Relaxed crystal structures

AgMg2F5 (Cmcm), relaxed in r2SCAN:
{"group": "Cmcm", "cell": {"a": 3.897, "b": 10.141, "c": 10.009}, "sites": [["Ag", "4c", 0, 0.0675, 0.25], ["Mg", "8f", 0, 0.357, 0.0604], ["F", "4c", 0, 0.308, 0.25], ["F", "8f", 0, 0.1759, 0.5348], ["F", "8f", 0, 0.4547, 0.6134]]}
